Relaxed structures: P63/mmc MoTe2(0001) on C2/c SrAl4O7(100)

9 cells of MoTe2(0001) on 2 of SrAl4O7(100), with [2-1-10] along [01-1]; the film is strained by +4.0% and −2.2% in the plane and −0.6% along its normal. The learned potential PET-MAD placed the film on the substrate, for up to three pairs of terminations. DFT then relaxed up to 6 Å on each side of the interface, with the rest of the substrate held and the rest of the film rigid, and the same atoms of each slab alone.

The interface (48 Al, 36 Mo, 84 O, 12 Sr and 72 Te atoms), relaxed in r2SCAN+rVV10:
252
Lattice="5.5341 9.0115 0 -5.5341 9.0115 0 0 0 60.48" pbc="T T F"
O -2.176 8.813 7.564
O 3.358 8.813 7.564
Sr -1.154 6.594 7.854
Sr -1.154 15.606 7.854
O -0.379 2.238 8.532
O -2.256 4.504 8.525
O -0.379 11.249 8.532
O -2.256 13.515 8.525
O 0.365 4.993 8.686
Al -1.138 9.763 8.663
Al 4.396 9.763 8.663
O 0.365 14.004 8.686
Al -3.488 8.602 8.821
Al 2.046 8.602 8.821
Al -0.802 3.768 9.143
Al -0.802 12.779 9.143
O -3.183 6.946 9.17
O 2.351 6.946 9.17
Al 1.942 5.259 9.308
O 0.226 8.619 9.279
Al 1.942 14.27 9.308
O 0.226 17.631 9.279
O -2.583 9.826 9.738
O 2.951 9.826 9.738
O -0.95 3.908 10.979
O 1.818 4.798 11.02
O -0.95 12.92 10.979
O 1.818 13.81 11.02
Al 0.209 8.197 11.165
Al 0.209 17.208 11.165
Al -2.553 9.805 11.468
Al 2.981 9.805 11.468
O -0.315 6.613 11.638
O -0.315 15.625 11.638
Al 0.226 4.976 11.832
Al 0.226 13.987 11.832
O -3.791 8.633 11.884
O 1.743 8.633 11.884
O -0.965 9.263 11.915
O 4.569 9.262 11.915
Al -2.491 12.907 11.915
Al 3.043 12.907 11.915
O -2.985 11.293 12.182
O 2.549 11.293 12.182
Sr 0.548 1.714 13.405
O 0.548 4.277 13.405
O -2.219 4.734 13.405
Sr -2.219 7.298 13.405
Sr 3.315 7.298 13.405
Sr 0.548 10.725 13.405
O 0.548 13.289 13.405
O -2.219 13.746 13.405
Al -1.861 3.968 14.925
Al 0.906 5.043 14.925
O -0.667 8.661 14.891
O 4.867 8.661 14.891
O -3.434 9.362 14.891
O 2.1 9.362 14.891
Al -1.861 12.98 14.925
Al 0.906 14.055 14.925
O -1.319 2.335 14.97
O -4.086 6.676 14.97
O 1.448 6.676 14.97
O -1.319 11.347 14.97
Al -4.627 8.228 15.509
Al 0.907 8.228 15.509
Al -1.86 9.795 15.509
Al 3.674 9.795 15.509
O 2.083 4.002 15.783
O -0.684 5.009 15.783
O 2.083 13.014 15.783
O -0.684 14.021 15.783
O -4.72 8.508 17.276
O 0.814 8.508 17.276
O -1.953 9.515 17.276
O 3.581 9.515 17.276
Al 1.991 3.722 17.55
Al -0.776 5.29 17.55
Al 1.991 12.733 17.55
Al -0.776 14.301 17.55
O -1.318 6.841 18.089
Al -0.775 8.474 18.134
Al 4.759 8.474 18.134
Al -3.542 9.549 18.134
Al 1.992 9.549 18.134
O -4.085 11.182 18.089
O 1.449 11.182 18.089
O -1.318 15.853 18.089
O -1.97 4.156 18.168
O 0.797 4.856 18.168
O -1.97 13.167 18.168
O 0.797 13.867 18.168
Sr -0.418 2.792 19.654
Sr -3.185 6.22 19.654
Sr 2.349 6.22 19.654
O -3.185 8.783 19.654
O 2.349 8.783 19.654
O -0.418 9.24 19.654
O 5.116 9.24 19.654
Sr -0.418 11.803 19.654
O -2.41 11.227 20.887
O 3.126 11.234 20.883
O 1.104 4.259 21.14
Al -2.916 9.614 21.146
Al 2.623 9.62 21.143
O 1.103 13.274 21.141
O -1.609 4.89 21.179
Al -0.1 8.55 21.231
O -1.608 13.894 21.173
Al -0.096 17.562 21.227
O 0.452 6.914 21.445
O 0.447 15.925 21.41
Al -2.846 12.721 21.584
Al 2.687 12.726 21.582
Al -0.071 5.321 21.887
Al -0.074 14.342 21.882
O -1.698 8.7 22.038
O 3.85 8.724 22.044
O -4.459 9.619 22.091
O 1.072 9.633 22.075
O -2.818 12.695 23.315
O 2.71 12.703 23.314
O -0.094 4.865 23.766
Al -1.817 8.26 23.757
Al 3.729 8.252 23.755
O -0.097 13.898 23.756
O -2.192 6.57 23.938
O 3.318 6.564 23.864
Al -4.603 9.737 23.932
Al 0.934 9.765 23.912
Al -1.916 4.906 24.241
Al -1.908 13.928 24.226
Al 1.281 3.737 24.398
O -0.248 8.566 24.36
Al 1.26 12.769 24.38
O -0.236 17.53 24.392
O -3.143 9.019 24.544
O 2.385 9.019 24.514
O 0.529 2.251 24.588
O 0.511 11.282 24.567
Sr 1.236 6.912 25.096
Sr -4.242 6.938 25.276
O 2.333 4.684 25.492
O 2.309 13.68 25.497
Te -0.545 2.983 28.16
Te -2.343 6.001 28.222
Te -4.228 8.998 28.199
Te -0.533 8.975 28.192
Te 3.142 8.98 28.169
Te -2.387 11.962 28.163
Te 1.313 11.972 28.18
Te -0.553 14.977 28.192
Te 1.277 5.985 28.288
Mo -0.559 0.951 29.951
Mo 1.31 3.913 29.972
Mo -2.379 3.95 29.963
Mo -4.23 6.945 29.969
Mo -0.554 6.978 30.032
Mo 3.165 6.965 29.981
Mo 1.31 9.943 29.972
Mo -2.369 9.954 29.973
Mo -0.548 12.939 29.959
Te -0.546 2.969 31.747
Te -4.24 8.989 31.734
Te 1.307 11.986 31.74
Te -0.534 14.977 31.746
Te -2.404 5.973 31.771
Te 1.318 5.965 31.763
Te -0.535 9.009 31.783
Te 3.157 8.991 31.756
Te -2.379 11.977 31.756
Te -0.547 0.903 35.241
Te -2.392 3.907 35.241
Te 1.297 3.907 35.241
Te -4.237 6.911 35.241
Te -0.547 6.911 35.241
Te 3.142 6.911 35.241
Te -2.392 9.915 35.241
Te 1.297 9.915 35.241
Te -0.547 12.919 35.241
Mo -0.547 2.93 37.026
Mo -2.392 5.933 37.026
Mo 1.297 5.933 37.026
Mo -4.237 8.937 37.026
Mo -0.548 8.937 37.026
Mo 3.142 8.937 37.026
Mo -2.392 11.941 37.026
Mo 1.297 11.941 37.026
Mo -0.547 14.945 37.026
Te -0.549 0.902 38.812
Te -2.394 3.906 38.812
Te 1.296 3.906 38.812
Te -4.239 6.91 38.812
Te -0.549 6.91 38.812
Te 3.14 6.91 38.812
Te -2.394 9.914 38.812
Te 1.296 9.914 38.812
Te -0.549 12.918 38.812
Te -0.547 2.936 42.317
Te -2.392 5.94 42.317
Te 1.298 5.939 42.317
Te -4.236 8.943 42.317
Te -0.547 8.943 42.317
Te 3.142 8.943 42.317
Te -2.392 11.947 42.317
Te 1.298 11.947 42.317
Te -0.547 14.951 42.317
Mo -0.547 0.909 44.103
Mo -2.392 3.912 44.103
Mo 1.297 3.912 44.103
Mo -4.237 6.916 44.103
Mo -0.547 6.916 44.103
Mo 3.142 6.916 44.103
Mo -2.392 9.92 44.103
Mo 1.297 9.92 44.103
Mo -0.547 12.924 44.103
Te -0.546 2.935 45.888
Te -2.391 5.939 45.888
Te 1.299 5.939 45.888
Te -4.235 8.943 45.888
Te -0.546 8.943 45.888
Te 3.143 8.943 45.888
Te -2.391 11.947 45.888
Te 1.299 11.947 45.888
Te -0.546 14.95 45.888
Te -0.539 0.88 49.358
Te -2.384 3.883 49.358
Te 1.306 3.883 49.358
Te -4.229 6.887 49.358
Te -0.539 6.887 49.358
Te 3.15 6.887 49.358
Te -2.384 9.891 49.358
Te 1.306 9.891 49.358
Te -0.539 12.895 49.358
Mo -0.541 2.908 51.14
Mo -2.386 5.911 51.14
Mo 1.304 5.911 51.14
Mo -4.23 8.915 51.14
Mo -0.541 8.915 51.14
Mo 3.148 8.915 51.14
Mo -2.386 11.919 51.14
Mo 1.304 11.919 51.14
Mo -0.541 14.923 51.14
Te -0.541 0.879 52.921
Te -2.385 3.883 52.921
Te 1.304 3.883 52.921
Te -4.23 6.887 52.921
Te -0.541 6.887 52.921
Te 3.149 6.887 52.921
Te -2.385 9.89 52.921
Te 1.304 9.89 52.921
Te -0.541 12.894 52.921

The strained slab of P63/mmc MoTe2(0001) alone (36 Mo and 72 Te atoms), relaxed in r2SCAN+rVV10:
108
Lattice="5.5341 9.0115 0 -5.5341 9.0115 0 0 0 38.4" pbc="T T F"
Te -0.533 2.969 6.843
Te -2.377 5.972 6.843
Te 1.313 5.973 6.842
Te -4.222 8.977 6.841
Te -0.532 8.976 6.842
Te 3.156 8.976 6.842
Te -2.377 11.981 6.841
Te 1.312 11.98 6.842
Te -0.533 14.984 6.843
Mo -0.535 0.941 8.622
Mo -2.38 3.944 8.623
Mo 1.31 3.944 8.623
Mo -4.224 6.948 8.623
Mo -0.535 6.948 8.622
Mo 3.154 6.948 8.624
Mo -2.379 9.952 8.621
Mo 1.31 9.952 8.623
Mo -0.535 12.955 8.623
Te -0.534 2.969 10.406
Te -2.377 5.972 10.405
Te 1.31 5.972 10.406
Te -4.223 8.976 10.404
Te -0.534 8.976 10.405
Te 3.156 8.976 10.406
Te -2.379 11.979 10.406
Te 1.312 11.98 10.406
Te -0.534 14.983 10.406
Te -0.527 0.909 13.879
Te -2.372 3.913 13.879
Te 1.317 3.913 13.879
Te -4.217 6.917 13.879
Te -0.527 6.917 13.879
Te 3.162 6.917 13.879
Te -2.372 9.921 13.879
Te 1.317 9.921 13.879
Te -0.527 12.925 13.879
Mo -0.527 2.935 15.664
Mo -2.372 5.939 15.664
Mo 1.317 5.939 15.664
Mo -4.217 8.943 15.664
Mo -0.528 8.943 15.664
Mo 3.162 8.943 15.664
Mo -2.372 11.947 15.664
Mo 1.317 11.947 15.664
Mo -0.527 14.951 15.664
Te -0.529 0.908 17.45
Te -2.374 3.912 17.45
Te 1.316 3.912 17.45
Te -4.218 6.916 17.45
Te -0.529 6.916 17.45
Te 3.16 6.916 17.45
Te -2.374 9.919 17.45
Te 1.316 9.919 17.45
Te -0.529 12.923 17.45
Te -0.527 2.942 20.955
Te -2.372 5.945 20.955
Te 1.318 5.945 20.955
Te -4.216 8.949 20.955
Te -0.527 8.949 20.955
Te 3.162 8.949 20.955
Te -2.372 11.953 20.955
Te 1.318 11.953 20.955
Te -0.527 14.957 20.955
Mo -0.527 0.914 22.741
Mo -2.372 3.918 22.741
Mo 1.317 3.918 22.741
Mo -4.217 6.922 22.741
Mo -0.527 6.922 22.741
Mo 3.162 6.922 22.741
Mo -2.372 9.926 22.741
Mo 1.317 9.926 22.741
Mo -0.527 12.93 22.741
Te -0.526 2.941 24.526
Te -2.371 5.945 24.526
Te 1.319 5.945 24.526
Te -4.215 8.949 24.526
Te -0.526 8.949 24.526
Te 3.163 8.949 24.526
Te -2.371 11.952 24.526
Te 1.319 11.952 24.526
Te -0.526 14.956 24.526
Te -0.519 0.885 27.996
Te -2.364 3.889 27.996
Te 1.325 3.889 27.996
Te -4.209 6.893 27.996
Te -0.519 6.893 27.996
Te 3.17 6.893 27.996
Te -2.364 9.897 27.996
Te 1.325 9.897 27.996
Te -0.519 12.901 27.996
Mo -0.521 2.913 29.778
Mo -2.366 5.917 29.778
Mo 1.324 5.917 29.778
Mo -4.21 8.921 29.778
Mo -0.521 8.921 29.778
Mo 3.168 8.921 29.778
Mo -2.366 11.925 29.778
Mo 1.324 11.925 29.778
Mo -0.521 14.929 29.778
Te -0.521 0.885 31.559
Te -2.365 3.889 31.559
Te 1.324 3.889 31.559
Te -4.21 6.893 31.559
Te -0.521 6.893 31.559
Te 3.169 6.893 31.559
Te -2.365 9.896 31.559
Te 1.324 9.896 31.559
Te -0.521 12.9 31.559
